Relaxed surfaces of TeSc6Se5 (P-6m2)

Miller indices refer to the conventional cell with roughly a = 3.9 Å, c = 19.6 Å. A slab's termination, or an adsorbate's site, needn't be the most stable one. Unless it was free, the lattice is the bulk crystal's, which may come from another functional.

A (11-20) slab with Sc2Se2Te2 beyond the crystal's formula (32 Sc, 27 Se and 7 Te atoms), relaxed in r2SCAN:
66
Lattice="6.7331 0 0 0 19.3881 0 0 0 26.562" pbc="T T F"
Te 6.64 0.097 7.168
Se 2.413 3.367 7.406
Sc 4.471 1.82 7.773
Sc 1.071 1.874 9.179
Se 1.193 12.867 9.33
Se 5.442 15.948 9.29
Sc 0.688 17.684 9.335
Te 3.218 19.264 9.293
Se 5.601 3.461 9.387
Se 1.164 6.556 9.357
Se 3.744 9.705 9.41
Sc 3.178 4.756 9.528
Sc 5.787 8.045 9.847
Sc 5.814 11.353 9.845
Sc 3.293 14.465 9.809
Sc 2.448 8.082 11.21
Sc 2.448 11.314 11.203
Sc 0.014 14.492 11.231
Te 6.604 0.051 11.322
Sc 4.348 1.864 11.317
Se 2.134 3.278 11.344
Sc 0.062 4.911 11.322
Se 2.087 16.168 11.282
Sc 4.413 17.485 11.301
Se 4.501 6.389 11.358
Se 0.226 9.69 11.486
Se 4.54 12.946 11.462
Sc 1.057 1.881 13.281
Se 5.563 3.368 13.281
Sc 3.303 4.846 13.281
Se 1.217 6.55 13.281
Sc 5.67 7.988 13.281
Se 3.513 9.688 13.281
Sc 5.717 11.373 13.281
Se 1.21 12.872 13.281
Sc 3.24 14.599 13.281
Se 5.56 15.996 13.281
Sc 1.008 17.551 13.281
Te 3.288 19.371 13.281
Se 0.226 9.69 15.076
Se 4.54 12.946 15.1
Te 6.604 0.051 15.24
Sc 4.348 1.864 15.245
Se 2.134 3.278 15.218
Sc 0.062 4.911 15.24
Se 4.501 6.389 15.204
Sc 0.014 14.492 15.331
Se 2.087 16.168 15.28
Sc 4.413 17.485 15.261
Sc 2.448 8.082 15.352
Sc 2.448 11.314 15.359
Sc 5.787 8.045 16.715
Sc 5.814 11.353 16.717
Sc 3.293 14.465 16.753
Sc 3.178 4.756 17.034
Se 5.601 3.461 17.175
Se 1.164 6.556 17.205
Se 3.744 9.705 17.152
Se 1.193 12.867 17.232
Sc 0.688 17.684 17.227
Se 5.442 15.948 17.272
Te 3.218 19.264 17.269
Sc 1.071 1.874 17.383
Sc 4.471 1.82 18.789
Se 2.413 3.367 19.156
Te 6.64 0.097 19.394

A (11-20) slab with Sc12Se14 beyond the crystal's formula (36 Sc, 34 Se and 4 Te atoms), relaxed in r2SCAN:
74
Lattice="6.7331 0 0 0 19.3881 0 0 0 28.5057" pbc="T T F"
Se 2.039 3.393 7.447
Se 4.657 6.497 7.48
Sc 6.719 4.963 7.934
Sc 3.335 4.958 9.263
Se 1.114 12.865 9.33
Se 5.342 15.931 9.328
Se 5.416 3.264 9.363
Se 1.197 6.659 9.433
Se 3.586 9.745 9.443
Sc 1.008 2.176 9.508
Sc 5.536 7.91 9.54
Sc 5.703 11.349 9.79
Sc 3.257 14.417 9.816
Te 6.732 19.325 11.049
Sc 6.658 14.497 11.22
Sc 0.032 4.863 11.306
Sc 2.39 8.098 11.331
Sc 2.34 11.336 11.252
Se 2.123 16.127 11.321
Sc 4.501 17.379 11.348
Se 2.317 3.393 11.37
Se 4.504 6.418 11.381
Se 0.094 9.655 11.397
Sc 4.615 1.917 11.461
Se 4.507 12.888 11.476
Sc 1.058 1.803 13.187
Sc 3.346 14.499 13.24
Te 3.361 19.374 13.219
Sc 3.383 4.916 13.306
Se 1.17 6.512 13.266
Sc 5.665 8.028 13.261
Se 3.427 9.69 13.292
Sc 5.648 11.326 13.273
Se 1.134 12.89 13.253
Se 5.592 16.001 13.299
Sc 1.05 17.548 13.278
Se 5.615 3.372 13.354
Se 2.249 3.372 15.152
Sc 0.016 4.916 15.2
Se 4.536 6.512 15.24
Sc 2.299 8.028 15.245
Se 0.06 9.69 15.214
Sc 2.281 11.326 15.232
Se 2.226 16.001 15.207
Sc 4.417 17.548 15.228
Sc 4.424 1.803 15.319
Se 4.501 12.89 15.253
Sc 6.712 14.499 15.266
Te 6.728 19.374 15.287
Sc 1.249 1.917 17.045
Se 1.141 12.888 17.03
Se 5.683 3.393 17.136
Se 1.137 6.418 17.125
Se 3.461 9.655 17.109
Sc 3.398 4.863 17.2
Sc 5.757 8.098 17.174
Se 5.49 16.127 17.184
Sc 1.134 17.379 17.157
Sc 5.707 11.336 17.254
Sc 3.292 14.497 17.286
Te 3.366 19.325 17.457
Sc 2.337 11.349 18.716
Sc 6.624 14.417 18.689
Sc 4.375 2.176 18.998
Sc 2.17 7.91 18.966
Se 2.05 3.264 19.143
Se 4.563 6.659 19.073
Se 0.22 9.745 19.063
Sc 6.702 4.958 19.243
Se 4.48 12.865 19.176
Se 1.975 15.931 19.178
Sc 3.352 4.963 20.571
Se 1.29 6.497 21.026
Se 5.405 3.393 21.059

A (11-20) slab (36 Sc, 30 Se and 6 Te atoms), relaxed in r2SCAN:
72
Lattice="6.7331 0 0 0 19.3881 0 0 0 24.6183" pbc="T T F"
Te 6.402 0 7.025
Se 2.153 3.416 7.311
Se 2.153 15.972 7.311
Se 4.585 6.533 7.373
Se 0.388 9.694 7.449
Se 4.585 12.855 7.373
Sc 4.332 1.947 7.696
Sc 4.332 17.441 7.696
Sc 6.691 4.901 7.831
Sc 6.691 14.487 7.831
Sc 2.451 8.041 7.877
Sc 2.451 11.347 7.877
Sc 0.904 1.81 9.128
Sc 0.904 17.578 9.128
Sc 3.394 4.905 9.293
Sc 5.809 8.08 9.276
Sc 5.809 11.308 9.276
Sc 3.394 14.483 9.293
Te 3.201 0 9.366
Se 5.536 3.36 9.486
Se 1.183 6.458 9.498
Se 1.183 12.93 9.498
Se 5.536 16.028 9.486
Se 3.564 9.694 9.571
Te 6.667 0 11.266
Sc 4.424 1.856 11.298
Se 2.169 3.315 11.276
Sc 6.696 4.871 11.315
Se 4.533 6.492 11.316
Sc 2.311 8.032 11.341
Se 0.098 9.694 11.315
Sc 2.311 11.356 11.341
Se 4.533 12.896 11.316
Sc 6.696 14.517 11.315
Se 2.169 16.073 11.276
Sc 4.424 17.532 11.298
Sc 1.058 1.856 13.32
Se 5.535 3.315 13.342
Sc 3.33 4.871 13.304
Se 1.166 6.492 13.303
Sc 5.677 8.032 13.277
Se 3.465 9.694 13.304
Sc 5.677 11.356 13.277
Se 1.166 12.896 13.303
Sc 3.33 14.517 13.304
Se 5.535 16.073 13.342
Sc 1.058 17.532 13.32
Te 3.3 0 13.352
Se 0.198 9.694 15.047
Se 2.169 3.36 15.132
Se 4.549 6.458 15.12
Se 4.549 12.93 15.12
Se 2.169 16.028 15.132
Te 6.567 0 15.252
Sc 0.027 4.905 15.326
Sc 2.443 8.08 15.342
Sc 2.443 11.308 15.342
Sc 0.027 14.483 15.326
Sc 4.27 1.81 15.49
Sc 4.27 17.578 15.49
Sc 5.818 8.041 16.741
Sc 5.818 11.347 16.741
Sc 3.324 4.901 16.787
Sc 3.324 14.487 16.787
Sc 0.966 1.947 16.923
Sc 0.966 17.441 16.923
Se 1.218 6.533 17.245
Se 3.755 9.694 17.17
Se 1.218 12.855 17.245
Se 5.519 3.416 17.307
Se 5.519 15.972 17.307
Te 3.036 0 17.593
